Relaxed structures: P63/mmc PtSn(10-10) on Pnma LaScO3(100)

2 cells of PtSn(10-10) on 1 of LaScO3(100), with [0001] along [001]; the film is strained by +3.8% and −2.1% in the plane and −0.2% along its normal. The learned potential PET-MAD placed the film on the substrate, for up to three pairs of terminations. DFT then relaxed up to 6 Å on each side of the interface, with the rest of the substrate held and the rest of the film rigid, and the same atoms of each slab alone.

The interface (14 La, 42 O, 16 Pt, 14 Sc and 16 Sn atoms), relaxed in r2SCAN+rVV10:
102
Lattice="5.6724 0 0 0 8.0829 0 0 0 48" pbc="T T F"
O 3.719 0.116 7.194
O 3.719 3.926 7.191
O 0.506 2.023 7.824
La 2.951 6.065 7.91
Sc 5.505 0.099 8.131
Sc 5.503 3.946 8.13
La 2.805 2.026 8.222
O 5.271 6.064 8.21
O 1.635 4.442 9.227
O 1.635 7.681 9.228
O 4.559 0.4 9.845
O 4.556 3.637 9.844
O 2.276 2.022 10.744
La 0.1 6.063 10.671
Sc 2.808 0.011 10.933
Sc 2.808 4.032 10.934
O 3.377 6.063 11.065
La 5.62 2.022 11.246
O 1.157 4.469 12.131
O 1.157 7.655 12.131
O 3.993 0.427 12.663
O 3.993 3.614 12.663
La 2.774 6.062 13.59
O 0.564 2.021 13.656
Sc 0 0 13.844
Sc 0 4.041 13.844
O 5.108 6.062 14.031
La 2.898 2.021 14.097
O 1.679 4.469 15.024
O 1.679 7.655 15.024
O 4.516 0.427 15.556
O 4.516 3.614 15.556
O 2.272 2.021 16.549
La 0.062 6.062 16.483
Sc 2.836 0 16.737
Sc 2.836 4.041 16.737
O 3.4 6.062 16.925
La 5.61 2.021 16.991
O 1.157 4.469 17.917
O 1.157 7.655 17.917
O 3.993 0.427 18.449
O 3.993 3.614 18.449
O 0.564 2.021 19.442
La 2.774 6.062 19.376
Sc 0 0 19.63
Sc 0 4.041 19.63
O 5.108 6.062 19.818
La 2.898 2.021 19.884
O 1.679 4.469 20.81
O 1.679 7.655 20.81
O 4.51 0.395 21.351
O 4.51 3.646 21.351
La 0.036 6.062 22.237
O 2.304 2.021 22.305
Sc 2.838 0.011 22.543
Sc 2.838 4.03 22.544
La 5.631 2.021 22.749
O 3.35 6.062 22.742
O 1.082 4.403 23.603
O 1.082 7.721 23.603
O 3.927 0.409 24.34
O 3.927 3.631 24.339
O 0.514 2.02 25.117
La 2.856 6.062 25.192
Sc 0.054 4.086 25.286
Sc 0.054 8.037 25.285
O 5.163 6.062 25.404
La 2.784 2.02 25.846
O 1.822 4.242 26.345
O 1.822 7.881 26.345
Sn 1.085 4.086 28.338
Sn 1.085 8.037 28.338
Pt 5.16 2.02 28.767
Pt 2.449 2.02 29.213
Pt 5.278 6.061 29.29
Pt 2.495 6.062 29.421
Sn 3.93 0.071 30.318
Sn 3.93 3.969 30.318
Sn 0.973 2.02 31.466
Sn 0.997 6.061 31.646
Pt 2.446 0.02 32.706
Pt 5.272 0.024 32.711
Pt 2.446 4.019 32.706
Pt 5.272 4.015 32.711
Sn 3.846 2.02 33.916
Sn 3.846 6.061 33.916
Sn 1.011 4.04 35.071
Sn 1.011 8.081 35.071
Pt 2.427 2.017 36.255
Pt 5.265 2.018 36.256
Pt 2.427 6.059 36.255
Pt 5.265 6.059 36.256
Sn 3.847 4.039 37.449
Sn 3.847 8.081 37.449
Sn 1.012 2.013 38.602
Sn 1.012 6.054 38.602
Pt 2.411 4.031 39.745
Pt 5.283 4.033 39.744
Pt 2.411 8.072 39.745
Pt 5.283 8.074 39.744
Sn 3.85 2.014 40.824
Sn 3.85 6.055 40.824

The slab of Pnma LaScO3(100) alone (14 La, 42 O and 14 Sc atoms), relaxed in r2SCAN+rVV10:
70
Lattice="5.6724 0 0 0 8.0829 0 0 0 33.6" pbc="T T F"
O 3.719 0.116 7.264
O 3.719 3.926 7.261
O 0.506 2.023 7.895
La 2.951 6.065 7.98
Sc 5.505 0.099 8.202
Sc 5.503 3.946 8.2
La 2.805 2.026 8.292
O 5.271 6.064 8.28
O 1.635 4.442 9.297
O 1.635 7.681 9.298
O 4.559 0.4 9.916
O 4.556 3.637 9.914
La 0.1 6.063 10.742
O 2.276 2.022 10.814
Sc 2.808 0.011 11.004
Sc 2.808 4.032 11.005
O 3.377 6.063 11.136
La 5.62 2.022 11.316
O 1.157 4.469 12.201
O 1.157 7.655 12.201
O 3.993 0.427 12.734
O 3.993 3.614 12.734
O 0.564 2.021 13.726
La 2.774 6.062 13.661
Sc 0 0 13.914
Sc 0 4.041 13.914
O 5.108 6.062 14.102
La 2.898 2.021 14.168
O 1.679 4.469 15.095
O 1.679 7.655 15.095
O 4.516 0.427 15.627
O 4.516 3.614 15.627
O 2.272 2.021 16.619
La 0.062 6.062 16.553
Sc 2.836 0 16.807
Sc 2.836 4.041 16.807
O 3.4 6.062 16.995
La 5.61 2.021 17.061
O 1.157 4.469 17.988
O 1.157 7.655 17.988
O 3.993 0.427 18.52
O 3.993 3.614 18.52
La 2.774 6.062 19.447
O 0.564 2.021 19.512
Sc 0 0 19.7
Sc 0 4.041 19.7
O 5.108 6.062 19.888
La 2.898 2.021 19.954
O 1.679 4.469 20.881
O 1.679 7.655 20.881
O 4.498 0.424 21.394
O 4.498 3.617 21.394
La 0.05 6.062 22.301
O 2.297 2.02 22.51
Sc 2.856 4.052 22.605
Sc 2.856 8.072 22.605
O 3.384 6.062 22.776
La 5.569 2.021 22.871
O 1.116 4.431 23.699
O 1.116 7.692 23.7
O 4.042 0.385 24.312
O 4.041 3.655 24.312
La 2.865 6.062 25.303
O 0.371 2.02 25.355
Sc 0.165 4.135 25.419
Sc 0.165 7.989 25.419
La 2.725 2.02 25.618
O 5.173 6.062 25.705
O 1.948 4.16 26.342
O 1.948 7.963 26.343

The strained slab of P63/mmc PtSn(10-10) alone (16 Pt and 16 Sn atoms), relaxed in r2SCAN+rVV10:
32
Lattice="5.6724 0 0 0 8.0829 0 0 0 25.92" pbc="T T F"
Sn 1.047 4.039 6.632
Sn 1.044 8.079 6.632
Pt 2.455 2.017 7.753
Pt 5.308 2.018 7.753
Pt 2.455 6.06 7.753
Pt 5.308 6.058 7.753
Sn 3.881 4.039 8.79
Sn 3.882 8.08 8.79
Sn 1.045 2.019 10.034
Sn 1.045 6.06 10.034
Pt 2.473 4.04 11.184
Pt 5.29 4.04 11.184
Pt 2.474 8.081 11.184
Pt 5.29 8.081 11.184
Sn 3.881 2.02 12.383
Sn 3.881 6.061 12.383
Sn 1.046 4.04 13.537
Sn 1.046 8.081 13.537
Pt 2.462 2.017 14.722
Pt 5.3 2.018 14.723
Pt 2.462 6.059 14.722
Pt 5.3 6.059 14.723
Sn 3.882 4.039 15.915
Sn 3.882 8.081 15.915
Sn 1.047 2.013 17.069
Sn 1.047 6.054 17.069
Pt 2.446 4.031 18.212
Pt 5.318 4.033 18.21
Pt 2.446 8.072 18.212
Pt 5.318 8.074 18.21
Sn 3.885 2.014 19.291
Sn 3.885 6.055 19.291
